Relaxed surfaces of Cr4InGeC2 (P63/mmc)

Miller indices refer to the conventional cell with roughly a = 3.0 Å, c = 25.5 Å. A slab's termination, or an adsorbate's site, needn't be the most stable one. Unless it was free, the lattice is the bulk crystal's, which may come from another functional.

A (0001) slab (8 C, 16 Cr, 4 Ge and 4 In atoms, net moment 1.4 μB), relaxed in r2SCAN:
32
Lattice="3.0474 0 0 0 5.2782 0 0 0 39.8486" pbc="T T F"
In 1.524 5.081 7.243
Cr 1.524 2.596 9.435
Cr 0 5.211 9.562
C 1.524 0.823 10.521
C 0 3.479 10.495
Cr 0 1.723 11.491
Cr 1.524 4.337 11.551
Ge 1.524 2.56 13.541
Ge 0 5.267 13.559
Cr 1.524 0.838 15.594
Cr 0 3.477 15.582
C 0 1.719 16.606
C 1.524 4.357 16.602
Cr 1.524 2.599 17.603
Cr 0 5.236 17.604
In 1.524 0.839 19.924
In 0 3.478 19.924
Cr 1.524 2.597 22.244
Cr 0 5.238 22.245
C 0 1.718 23.246
C 1.524 4.358 23.243
Cr 1.524 0.838 24.267
Cr 0 3.478 24.254
Ge 1.524 2.628 26.289
Ge 0 5.199 26.308
Cr 0 1.698 28.298
Cr 1.524 4.362 28.358
C 0 3.462 29.328
C 1.524 0.84 29.353
Cr 1.524 2.572 30.287
Cr 0 5.235 30.413
In 0 2.442 32.606

A (0001) slab (4 C, 8 Cr, 2 Ge and 2 In atoms, net moment 2 μB), relaxed in r2SCAN with the first 9 atoms held:
16
Lattice="3.0474 0 0 -1.5237 2.6391 0 0 0 37.526" pbc="T T F"
Cr 0 1.759 11.507
Ge 0 0 13.547
Cr 1.524 0.88 15.587
C 0 1.759 16.601
Cr 0 0 17.602
In 1.524 0.88 19.924
Cr 0 0 22.247
C 0 1.759 23.247
Cr 1.524 0.88 24.261
In 0 1.759 7.043
Cr 0 0 9.49
C 1.524 0.88 10.498
Ge 0 0 26.296
Cr 0 1.759 28.316
C 1.524 0.88 29.326
Cr 0 0 30.327

A (10-10) slab (16 C, 32 Cr, 8 Ge and 8 In atoms, net moment 2.2 μB), relaxed in r2SCAN with the first 40 atoms held:
64
Lattice="3.0474 0 0 0 25.5086 0 0 0 29.2949" pbc="T T F"
Cr 1.524 2.04 11.569
Cr 1.524 10.714 11.569
C 1.524 15.809 11.569
C 1.524 22.454 11.569
C 0 3.054 12.448
C 0 9.7 12.448
Cr 0 14.794 12.448
In 0 19.131 12.448
Cr 0 23.469 12.448
Ge 1.524 0 13.328
Cr 1.524 4.055 13.328
Cr 1.524 8.7 13.328
Ge 1.524 12.754 13.328
Cr 1.524 16.809 13.328
Cr 1.524 21.454 13.328
Cr 0 2.04 14.208
In 0 6.377 14.208
Cr 0 10.714 14.208
C 0 15.809 14.208
C 0 22.454 14.208
C 1.524 3.054 15.087
C 1.524 9.7 15.087
Cr 1.524 14.794 15.087
In 1.524 19.131 15.087
Cr 1.524 23.469 15.087
Ge 0 0 15.967
Cr 0 4.055 15.967
Cr 0 8.7 15.967
Ge 0 12.754 15.967
Cr 0 16.809 15.967
Cr 0 21.454 15.967
Cr 1.524 2.04 16.847
In 1.524 6.377 16.847
Cr 1.524 10.714 16.847
C 1.524 15.809 16.847
C 1.524 22.454 16.847
C 0 3.054 17.726
C 0 9.7 17.726
Cr 0 14.794 17.726
Cr 0 23.469 17.726
In 0 19.131 7.019
Cr 1.524 16.768 8.136
Cr 1.524 21.494 8.136
C 0 15.727 8.953
C 0 22.536 8.953
In 1.524 19.131 9.767
Cr 1.524 14.786 9.885
Cr 1.524 23.477 9.885
Ge 0 0.034 10.688
Ge 0 12.721 10.688
Cr 0 16.805 10.698
Cr 0 21.458 10.698
Cr 1.524 4.05 18.597
Cr 1.524 8.704 18.597
Ge 1.524 12.788 18.607
Ge 1.524 25.475 18.607
Cr 0 2.032 19.41
Cr 0 10.722 19.41
In 0 6.377 19.528
C 1.524 2.972 20.342
C 1.524 9.782 20.342
Cr 0 4.014 21.159
Cr 0 8.74 21.159
In 1.524 6.377 22.276

A (10-14) slab (20 C, 40 Cr, 10 Ge and 10 In atoms, net moment 5.3 μB), relaxed in r2SCAN:
80
Lattice="3.0474 0 0 0 27.6066 0 0 0 27.195" pbc="T T F"
Cr 0 19.563 7.402
In 0 16.798 7.635
Cr 1.524 14.329 8.012
Cr 0 25.697 8.155
C 0 13.082 8.382
C 1.524 20.282 8.44
Ge 0 9.73 8.8
Cr 1.524 7.587 8.874
Cr 1.524 11.874 8.903
Ge 0 23.357 8.915
C 1.524 26.541 9.082
In 0 2.594 9.159
C 0 6.3 9.152
Cr 1.524 5.044 9.581
Cr 0 20.903 9.626
Cr 1.524 18.715 9.697
Cr 0 27.249 10.219
In 1.524 15.947 10.344
Cr 0 13.443 10.403
Cr 1.524 25.049 10.425
C 1.524 12.188 10.851
C 0 19.327 10.868
Ge 1.524 22.543 11.102
Cr 0 6.562 11.18
Ge 1.524 8.742 11.231
Cr 0 10.92 11.27
C 1.524 5.268 11.545
C 0 25.721 11.541
In 1.524 1.577 11.702
Cr 0 4.025 11.951
Cr 1.524 19.997 12.044
Cr 0 17.748 12.099
Cr 0 24.082 12.741
Cr 1.524 26.328 12.699
Cr 1.524 12.491 12.846
In 0 14.943 12.897
C 0 11.212 13.256
C 1.524 18.374 13.271
Cr 1.524 5.567 13.548
Ge 0 7.748 13.598
Cr 1.524 9.93 13.647
Ge 0 21.552 13.598
C 0 4.284 13.939
C 1.524 24.729 13.924
In 0 0.554 14.298
Cr 1.524 3.006 14.349
Cr 1.524 16.775 14.496
Cr 0 19.021 14.454
Cr 0 25.355 15.096
Cr 0 11.471 15.244
Cr 1.524 23.107 15.151
In 1.524 13.92 15.493
C 1.524 10.228 15.65
C 0 17.383 15.654
Cr 0 4.577 15.925
Ge 1.524 6.755 15.964
Cr 0 8.935 16.015
Ge 1.524 20.561 16.093
C 1.524 3.309 16.344
C 0 23.777 16.327
Cr 0 2.054 16.792
Cr 1.524 18.054 16.771
In 1.524 27.157 16.851
Cr 0 15.854 16.976
Cr 1.524 24.388 17.498
Cr 1.524 10.452 17.614
Cr 0 22.2 17.569
C 0 9.197 18.043
In 0 12.903 18.036
C 1.524 16.562 18.113
Cr 1.524 3.622 18.292
Cr 1.524 7.909 18.321
Ge 0 19.746 18.28
Ge 0 5.767 18.395
C 0 2.415 18.813
C 1.524 22.821 18.755
Cr 0 17.406 19.04
Cr 1.524 1.168 19.183
In 0 26.306 19.56
Cr 0 23.541 19.793

A (10-11) slab (20 C, 40 Cr, 10 Ge and 10 In atoms, net moment 3.1 μB), relaxed in r2SCAN with the first 53 atoms held:
80
Lattice="3.0474 0 0 1.5237 25.6447 0 0 0 32.0391" pbc="T T F"
Ge 3.047 12.143 11.525
Cr 1.524 22.891 11.752
Cr 3.047 16.176 11.942
Cr 1.524 10.024 12.19
C 3.047 2.314 12.277
Cr 3.047 20.797 12.42
C 1.524 15.091 12.714
Ge 3.047 24.83 12.837
C 3.047 8.924 12.961
Cr 1.524 3.218 13.255
C 1.524 21.701 13.398
Cr 3.047 13.991 13.485
Cr 1.524 7.839 13.733
Cr 3.047 1.124 13.922
In 3.047 18.306 13.931
Ge 1.524 11.872 14.15
In 3.047 5.438 14.369
Cr 3.047 22.62 14.378
Cr 1.524 15.905 14.567
Cr 3.047 9.752 14.815
C 1.524 2.042 14.902
Cr 1.524 20.525 15.045
C 3.047 14.819 15.339
Ge 1.524 24.558 15.463
C 1.524 8.653 15.586
Cr 3.047 2.947 15.88
C 3.047 21.43 16.023
Cr 1.524 13.72 16.11
Cr 3.047 7.567 16.358
Cr 1.524 0.852 16.548
In 1.524 18.034 16.556
Ge 3.047 11.6 16.775
In 1.524 5.166 16.994
Cr 1.524 22.348 17.003
Cr 3.047 15.633 17.192
Cr 1.524 9.481 17.44
C 3.047 1.771 17.527
Cr 3.047 20.254 17.67
C 1.524 14.548 17.964
Ge 3.047 24.287 18.088
C 3.047 8.381 18.211
Cr 1.524 2.675 18.505
C 1.524 21.158 18.648
Cr 3.047 13.448 18.735
Cr 1.524 7.296 18.983
Cr 3.047 0.581 19.173
In 3.047 17.762 19.181
Ge 1.524 11.329 19.4
In 3.047 4.895 19.619
Cr 3.047 22.077 19.628
Cr 1.524 15.362 19.817
Cr 3.047 9.209 20.065
C 1.524 1.499 20.152
Cr 3.047 21.345 7.427
C 1.524 22.363 8.219
In 3.047 18.691 8.352
Cr 3.047 23.198 9.246
Cr 1.524 16.384 9.403
Cr 1.524 21.077 9.82
C 3.047 15.276 10.102
Ge 1.524 25.143 10.239
C 3.047 21.985 10.797
Cr 1.524 14.25 10.938
In 1.524 18.579 11.197
Cr 1.524 1.347 11.364
C 3.047 14.293 20.606
Ge 1.524 23.978 20.701
C 1.524 8.118 20.823
Cr 3.047 2.394 21.123
Cr 1.524 13.149 21.287
Cr 3.047 7.04 21.597
Cr 1.524 0.303 21.723
Ge 3.047 11.095 22.011
In 1.524 4.624 22.269
Cr 1.524 8.964 22.611
C 3.047 1.147 22.746
C 3.047 7.928 23.44
Cr 1.524 2.101 23.666
Cr 1.524 6.807 24.146
In 3.047 4.339 25.005
